Relaxed crystal structures

Be2Si2SbAs3 (C2), relaxed in r2SCAN:
{"group": "C2", "cell": {"a": 12.198, "b": 5.461, "c": 5.463, "beta": 116.89}, "sites": [["Be", "4c", 0.8695, 0.988, 0.6048], ["Si", "4c", 0.871, 0.5152, 0.133], ["Sb", "2a", 0, 0.2305, 0], ["As", "2b", 0, 0.7717, 0.5], ["As", "4c", 0.7503, 0.2524, 0.2649]]}

BeSi3As2 (I-4m2), relaxed in r2SCAN:
{"group": "I-4m2", "cell": {"a": 3.805, "c": 16.065}, "sites": [["Be", "2a", 0, 0, 0], ["As", "4f", 0, 0.5, 0.0754], ["Si", "4e", 0, 0, 0.3347], ["Si", "2d", 0, 0.5, 0.75]]}

Be2Si2SbAs3 (Pc), relaxed in r2SCAN:
{"group": "Pn", "cell": {"a": 6.364, "b": 6.629, "c": 7.688, "beta": 90.16}, "sites": [["Si", "2a", 0.983, 0.8374, 0.125], ["Si", "2a", 0.0074, 0.3397, 0.3625], ["Be", "2a", 0.0096, 0.8132, 0.6239], ["Be", "2a", 0.0093, 0.3449, 0.8891], ["Sb", "2a", 0.3859, 0.8397, 0.1363], ["As", "2a", 0.3831, 0.3388, 0.3683], ["As", "2a", 0.3667, 0.8216, 0.6151], ["As", "2a", 0.3671, 0.3308, 0.8819]]}

Be2Si2SbAs3 (Pmma), relaxed in r2SCAN:
{"group": "Pmma", "cell": {"a": 3.862, "b": 3.859, "c": 21.73}, "sites": [["Sb", "2e", 0.25, 0, 0.045], ["Be", "2f", 0.25, 0.5, 0.1091], ["As", "2f", 0.25, 0.5, 0.8372], ["Si", "2e", 0.25, 0, 0.7713], ["As", "2e", 0.25, 0, 0.294], ["Be", "2f", 0.25, 0.5, 0.3491], ["As", "2f", 0.25, 0.5, 0.5962], ["Si", "2e", 0.25, 0, 0.5305]]}

BeSiAs2 (Pna21), relaxed in r2SCANh:
{"group": "Pna2_1", "cell": {"a": 6.48, "b": 7.51, "c": 6.198}, "sites": [["Be", "4a", 0.086, 0.6246, 0], ["Si", "4a", 0.0818, 0.1256, -0.0001], ["As", "4a", 0.0862, 0.1336, 0.382], ["As", "4a", 0.0789, 0.6165, 0.3656]]}

Be4Si4SbAs7 (P1), relaxed in r2SCAN:
{"group": "P1", "cell": {"a": 6.563, "b": 7.607, "c": 6.286, "alpha": 90.07, "beta": 90.04, "gamma": 89.98}, "sites": [["Be", "1a", 0.086, 0.625, 0], ["Be", "1a", 0.905, 0.3914, 0.5028], ["Be", "1a", 0.5854, 0.8743, 0.0004], ["Be", "1a", 0.4374, 0.1248, 0.5036], ["Si", "1a", 0.0818, 0.1263, 0.9773], ["Si", "1a", 0.9106, 0.8618, 0.5017], ["Si", "1a", 0.5817, 0.376, -0.0006], ["Si", "1a", 0.413, 0.6256, 0.4993], ["Sb", "1a", 0.0894, 0.1378, 0.3818], ["As", "1a", 0.9116, 0.8639, 0.8798], ["As", "1a", 0.5871, 0.3721, 0.3796], ["As", "1a", 0.4127, 0.6332, 0.8803], ["As", "1a", 0.0783, 0.6154, 0.363], ["As", "1a", 0.9178, 0.388, 0.8621], ["As", "1a", 0.5778, 0.8788, 0.3647], ["As", "1a", 0.427, 0.1173, 0.8633]]}

Be2Si2SbAs3 (P1), relaxed in r2SCAN:
{"group": "P1", "cell": {"a": 5.462, "b": 6.673, "c": 10.183, "alpha": 77.56, "beta": 74.54, "gamma": 65.97}, "sites": [["Be", "1a", 0, 0, 0], ["Be", "1a", 0.0236, 0.5189, 0.5112], ["Be", "1a", 0.7319, 0.1262, 0.388], ["Be", "1a", 0.7595, 0.6279, 0.8881], ["Si", "1a", 0.2679, 0.393, 0.1351], ["Si", "1a", 0.2807, 0.8603, 0.6411], ["Si", "1a", 0.4907, 0.2534, 0.7736], ["Si", "1a", 0.5339, 0.7379, 0.2648], ["Sb", "1a", 0.1178, 0.0633, 0.1968], ["Sb", "1a", 0.8857, 0.201, 0.5666], ["As", "1a", 0.1189, 0.5654, 0.7042], ["As", "1a", 0.3857, 0.9267, 0.8358], ["As", "1a", 0.3865, 0.4364, 0.3325], ["As", "1a", 0.6493, 0.3194, 0.9492], ["As", "1a", 0.6585, 0.8095, 0.4518], ["As", "1a", 0.8887, 0.696, 0.0653]]}
